Orthorhombic Be2Ag4SiGeS8 from first principles

This crystal was modelled from BeCu2SiTe4 (I-42m; itself a constructed crystal) by replacing Cu by Ag, then replacing 50% of the Si by Ge in an ordered pattern, then replacing Te by S.

VASP relaxed the cell in r2SCAN, with PBE PAW potentials (Be, Si, S, Ge_d, Ag), a 500 eV cutoff, Gaussian smearing of 0.1 eV. That geometry also served for the hybrid HSE06 (VASP). A copy was also relaxed with PBEsol (VASP).

Computing times, on virtual CPUs of a shared AMD EPYC server
Method | k-points | One run
r2SCAN (VASP) | 5×5×4 | not given
r2SCAN (GPAW) | 5×5×4 | 12 min on 8 CPUs
PBEsol (VASP) | 5×5×4 | not given
LAK (VASP) | 5×5×4 | not given
MS1 (VASP) | 5×5×4 | not given
HSE06 (VASP) | 6×6×4 | not given
One run is the wall time to compute the 16-atom cell from scratch, at fixed geometry with those k-points, plus any analysis of its bands, orbitals and charges, which differs between methods. HSE06 (VASP) takes its exact exchange from every second k-point along each axis.

The formation energy's elemental references include the S8 molecule.

{"space_group": "Amm2 (No. 38)", "abc_angstrom": [7.113, 7.11, 12.277], "angles": [90, 90, 90], "sites": [["Be", "2a", 0, 0, 0.9959], ["Be", "2b", 0.5, 0, 0.504], ["Ge", "2a", 0, 0, 0.5008], ["Si", "2b", 0.5, 0, 0.9993], ["Ag", "8f", 0.2579, 0.2407, 0.25], ["S", "4d", 0, 0.2562, 0.3947], ["S", "4e", 0.5, 0.2484, 0.4025], ["S", "4c", 0.2576, 0, 0.6058], ["S", "4c", 0.2495, 0, 0.097]]}

At 0 K, the machine-learned potential PET-MAD-S 1.6 finds no imaginary vibration at the zone centre.

Property | r2SCAN | HSE06 | PBEsol
Band gap (eV) | 1.32 | 2.09 | 0.83
Formation energy (eV/atom) | −0.549 | n/a | −0.460
Volume per atom (Å³) | 19.40 | n/a | 18.86
Harmonic-mean electron mass (m_e) | 0.314 | n/a | 0.260

In r2SCAN the gap is direct; the valence edge is mainly S p and Ag d; the conduction edge is mainly Ge s, S p and S s.